Relaxed point defects in Hf5CN4 (R-3m)

Each is one defect in a periodic cell, named by the atoms that it adds and removes. Nearby atoms may have rearranged, and its site needn't be the most stable one. Unless it was free, the lattice is the bulk crystal's, which may come from another functional.

One interstitial N atom (C7Hf35N29), relaxed in r2SCAN with the lattice free:
71
Lattice="-8.0949 -2.8042 0 14.5708 -2.8042 0 24.2847 -4.6736 13.1854" pbc="T T T"
N 12.955 -3.742 0.662
N 8.068 -4.695 1.32
N 3.241 -1.873 1.338
N 9.747 -1.889 1.32
N 6.477 -1.838 1.32
N 11.049 -4.827 1.423
N 4.873 -4.353 1.423
N 0.276 -2.046 1.423
Hf 0.012 -3.753 2.641
Hf 3.236 -3.743 2.639
Hf 6.484 -3.729 2.641
Hf 9.703 -3.744 2.641
Hf 12.955 -3.742 2.648
Hf 16.194 -3.738 2.639
Hf 4.863 -0.941 2.639
N 9.71 -5.624 3.918
N 12.954 -5.599 3.892
N 16.206 -5.611 3.918
N 4.853 -2.796 3.918
N 8.098 -2.808 3.908
N 11.347 -2.813 3.892
N 14.563 -2.814 3.892
Hf 4.865 -4.668 5.303
Hf 8.097 -4.675 5.31
Hf 11.325 -4.677 5.303
Hf 14.579 -4.686 5.303
Hf 17.812 -4.677 5.311
Hf 21.051 -4.678 5.31
Hf 24.286 -4.678 5.31
C 14.577 -6.544 6.596
C 17.811 -6.55 6.594
C 21.046 -6.545 6.596
C 9.718 -3.746 6.596
C 12.955 -3.742 6.587
C 16.19 -3.74 6.594
C 19.434 -3.741 6.594
Hf 9.713 -5.613 7.88
Hf 12.955 -5.606 7.873
Hf 16.196 -5.615 7.88
Hf 19.431 -5.607 7.88
Hf 22.669 -5.612 7.872
Hf 25.911 -5.615 7.873
Hf 14.569 -2.81 7.873
N 16.207 -7.476 9.264
N 19.422 -7.482 9.263
N 22.666 -7.496 9.264
N 25.911 -7.489 9.263
N 14.578 -4.669 9.263
N 17.812 -4.677 9.285
N 21.038 -4.667 9.264
Hf 21.034 -6.562 10.547
Hf 24.309 -6.552 10.547
Hf 14.568 -6.525 10.547
Hf 17.806 -6.549 10.556
Hf 27.525 -6.546 10.562
Hf 30.764 -6.541 10.556
Hf 19.435 -3.746 10.556
N 22.669 -5.612 11.523
N 21.073 -8.399 11.855
N 24.271 -8.41 11.855
N 27.528 -8.445 11.855
N 30.766 -8.433 11.855
N 19.444 -5.601 11.855
N 25.88 -5.599 11.855
Hf 19.407 -7.495 13.148
Hf 25.931 -7.494 13.148
Hf 29.144 -7.454 13.148
Hf 16.189 -7.471 13.16
Hf 22.679 -7.483 13.16
Hf 32.382 -7.481 13.177
Hf 35.614 -7.489 13.16
